Relaxed crystal structures

LaLuSe3 (Pnma), relaxed in r2SCAN+rVV10:
{"group": "Pnma", "cell": {"a": 8.481, "b": 4.084, "c": 15.001}, "sites": [["La", "4c", 0.367, 0.25, 0.8042], ["Lu", "4c", 0.1874, 0.25, 0.0435], ["Se", "4c", 0.344, 0.25, 0.2065], ["Se", "4c", 0.1556, 0.25, 0.4536], ["Se", "4c", 0, 0.25, 0.8877]]}

B2Se3 (Pnma), relaxed in r2SCAN+rVV10:
{"group": "Pnma", "cell": {"a": 10.248, "b": 7.377, "c": 6.456}, "sites": [["B", "4c", 0.2659, 0.25, 0.3436], ["B", "4c", 0.0677, 0.25, 0.1567], ["Se", "4c", 0.2461, 0.25, 0.0415], ["Se", "4c", 0.0878, 0.25, 0.4583], ["Se", "4c", 0.4169, 0.25, 0.5237]]}

Al2Se3 (Pnma), relaxed in r2SCAN+rVV10:
{"group": "Pnma", "cell": {"a": 21.565, "b": 3.801, "c": 6.3}, "sites": [["Al", "4c", 0.219, 0.25, 0.2056], ["Al", "4c", 0.0558, 0.25, 0.0547], ["Se", "4c", 0.2168, 0.25, 0.817], ["Se", "4c", 0.9481, 0.25, 0.1866], ["Se", "4c", 0.1205, 0.25, 0.3466]]}

LuAlSe3 (Pnma), relaxed in r2SCAN+rVV10:
{"group": "Pnma", "cell": {"a": 7.699, "b": 3.973, "c": 16.747}, "sites": [["Lu", "4c", 0.8575, 0.25, 0.0928], ["Al", "4c", 0.3737, 0.75, 0.162], ["Se", "4c", 0.8536, 0.25, 0.2582], ["Se", "4c", 0.6183, 0.75, 0.0778], ["Se", "4c", 0.1159, 0.75, 0.0783]]}

LuAlSe3 (Pnma), relaxed in r2SCAN+rVV10:
{"group": "Pnma", "cell": {"a": 10.642, "b": 3.926, "c": 13.119}, "sites": [["Lu", "4c", 0.8962, 0.25, 0.1166], ["Al", "4c", 0.7709, 0.75, 0.2992], ["Se", "4c", 0.8998, 0.25, 0.3319], ["Se", "4c", 0.7176, 0.75, 0.1227], ["Se", "4c", 0.0861, 0.75, 0.0985]]}

YAlSe3 (Pnma), relaxed in r2SCAN+rVV10:
{"group": "Pnma", "cell": {"a": 10.751, "b": 3.982, "c": 13.373}, "sites": [["Y", "4c", 0.896, 0.25, 0.1184], ["Al", "4c", 0.771, 0.75, 0.3018], ["Se", "4c", 0.8969, 0.25, 0.3343], ["Se", "4c", 0.7155, 0.75, 0.1292], ["Se", "4c", 0.0885, 0.75, 0.0975]]}

LuAlSe3 (Pnma), relaxed in r2SCAN+rVV10:
{"group": "Pnma", "cell": {"a": 21.122, "b": 3.941, "c": 6.518}, "sites": [["Lu", "4c", 0.1685, 0.25, 0.4265], ["Al", "4c", 0.1169, 0.75, -0.0026], ["Se", "4c", 0.0673, 0.25, 0.1439], ["Se", "4c", 0.1083, 0.75, 0.6389], ["Se", "4c", 0.2201, 0.75, 0.1637]]}

LuAlSe3 (Cmc21), relaxed in r2SCAN+rVV10:
{"group": "Cmc2_1", "cell": {"a": 3.942, "b": 20.574, "c": 6.51}, "sites": [["Lu", "4a", 0, 0.1662, 0.4265], ["Al", "4a", 0, 0.6134, 1], ["Se", "4a", 0, 0.0619, 0.1447], ["Se", "4a", 0, 0.6051, 0.641], ["Se", "4a", 0, 0.7194, 0.1651]]}

LuAlSe3 (P21/m), relaxed in r2SCAN+rVV10:
{"group": "P2_1/m", "cell": {"a": 10.753, "b": 3.92, "c": 6.511, "beta": 82.61}, "sites": [["Lu", "2e", 0.1652, 0.25, -0.0047], ["Al", "2e", 0.2692, 0.75, 0.5456], ["Se", "2e", 0.3665, 0.25, 0.6735], ["Se", "2e", 0.2852, 0.75, 0.1847], ["Se", "2e", 0.0625, 0.75, 0.7477]]}
